Relaxed crystal structures

ThCrSi (P4/nmm), relaxed in PBE:
{"group": "P4/nmm", "origin": 2, "cell": {"a": 4.14, "c": 7.093}, "sites": [["Th", "2c", 0.25, 0.25, 0.6784], ["Cr", "2a", 0.75, 0.25, 0], ["Si", "2c", 0.25, 0.25, 0.2006]]}

Cr2MnB3 (Cmcm), relaxed in PBE:
{"group": "Cmcm", "cell": {"a": 2.939, "b": 23.228, "c": 2.929}, "sites": [["Cr", "4c", 0, 0.0489, 0.25], ["Cr", "4c", 0, 0.3809, 0.25], ["Mn", "4c", 0, 0.7146, 0.25], ["B", "4c", 0, 0.1466, 0.25], ["B", "4c", 0, 0.4783, 0.25], ["B", "4c", 0, 0.8092, 0.25]]}
